Relaxed point defects in BaCaSi (Pnma)

Each is one defect in a periodic cell, named by the atoms that it adds and removes. Nearby atoms may have rearranged, and its site needn't be the most stable one. Unless it was free, the lattice is the bulk crystal's, which may come from another functional.

One interstitial Fe atom (Ba16Ca16FeSi16, charge +1, atomic moments summing to 2.7 μB), loosely relaxed in r2SCAN:
49
Lattice="-8.5739 0 9.1151 -8.5739 0 -9.1151 -8.5739 -10.1513 0" pbc="T T T"
Ca -14.038 -6.295 -8.49
Ba -16.927 -8.492 -7.559
Fe -8.594 -1.293 -7.356
Ba -12.628 -3.842 -6.14
Si -6.888 -1.268 -5.681
Si -15.274 -6.296 -5.57
Ca -9.95 -1.266 -5.033
Ca -15.999 -8.869 -3.925
Ca -15.943 -3.809 -3.883
Ca -7.418 -3.822 -3.916
Si -19.029 -8.83 -3.538
Si -10.46 -3.863 -3.541
Ba -4.561 -1.271 -3.09
Ba -13.109 -6.367 -2.973
Ba -13.142 -1.266 -2.928
Ba -17.4 -6.377 -1.659
Ba -8.818 -6.302 -1.655
Ba -8.809 -1.26 -1.531
Si -14.694 -8.935 -1.036
Si -23.304 -8.828 -1.031
Si -14.727 -3.847 -1.032
Si -6.117 -3.742 -1.033
Ca -20.26 -8.887 -0.705
Ca -11.609 -8.889 -0.746
Ca -11.685 -3.796 -0.708
Ca -14.04 -6.395 0.621
Ca -14.186 -1.267 0.623
Ca -5.43 -1.269 0.665
Si -19.575 -6.354 0.957
Si -11.001 -6.336 0.958
Si -11.045 -1.272 0.993
Si -2.287 -1.269 1.031
Ba -16.903 -8.926 1.59
Ba -16.914 -4.209 1.561
Ba -8.332 -3.758 1.586
Ba -21.215 -8.872 2.864
Ba -12.64 -3.814 2.864
Ba -12.622 -8.841 2.981
Si -6.678 -1.26 3.54
Si -15.272 -6.383 3.551
Ca -18.394 -6.406 3.889
Ca -9.818 -6.273 3.891
Ca -9.785 -1.265 3.867
Ca -15.946 -8.88 5.238
Si -19.041 -8.909 5.504
Si -10.467 -3.779 5.508
Ba -13.108 -6.32 6.143
Ba -8.744 -1.263 7.465
Ca -11.609 -3.794 8.376

One interstitial Fe atom (Ba16Ca16FeSi16, charge +3, atomic moments summing to 3.5 μB), loosely relaxed in r2SCAN:
49
Lattice="-8.5739 0 9.1151 -8.5739 0 -9.1151 -8.5739 -10.1513 0" pbc="T T T"
Ca -14.055 -6.286 -8.489
Ba -16.929 -8.52 -7.54
Fe -8.534 -1.379 -7.489
Ba -12.641 -3.851 -6.152
Si -6.911 -1.265 -5.721
Si -15.269 -6.295 -5.557
Ca -9.939 -1.277 -5.064
Ca -15.982 -8.855 -3.907
Ca -15.951 -3.796 -3.904
Ca -7.418 -3.828 -3.9
Si -19.022 -8.84 -3.551
Si -10.469 -3.859 -3.536
Ba -4.565 -1.261 -3.08
Ba -13.097 -6.371 -2.942
Ba -13.118 -1.237 -2.947
Ba -17.412 -6.376 -1.658
Ba -8.806 -6.313 -1.65
Ba -8.812 -1.255 -1.535
Si -14.683 -8.933 -1.043
Si -23.303 -8.828 -1.03
Si -14.767 -3.825 -0.978
Si -6.103 -3.738 -1.044
Ca -20.242 -8.885 -0.703
Ca -11.604 -8.876 -0.727
Ca -11.657 -3.783 -0.677
Ca -14.135 -1.238 0.618
Ca -14.052 -6.414 0.655
Ca -5.446 -1.263 0.666
Si -19.588 -6.363 0.969
Si -11.01 -6.323 0.961
Si -11.039 -1.261 0.993
Si -2.247 -1.256 1.027
Ba -16.91 -8.929 1.58
Ba -16.96 -4.258 1.63
Ba -8.33 -3.764 1.579
Ba -21.226 -8.86 2.87
Ba -12.652 -3.829 2.872
Ba -12.636 -8.831 2.983
Si -6.683 -1.259 3.539
Si -15.28 -6.382 3.561
Ca -9.795 -1.266 3.846
Ca -18.421 -6.428 3.911
Ca -9.831 -6.274 3.885
Ca -15.932 -8.872 5.217
Si -19.045 -8.92 5.526
Si -10.465 -3.774 5.518
Ba -13.104 -6.311 6.146
Ba -8.765 -1.231 7.387
Ca -11.595 -3.793 8.394
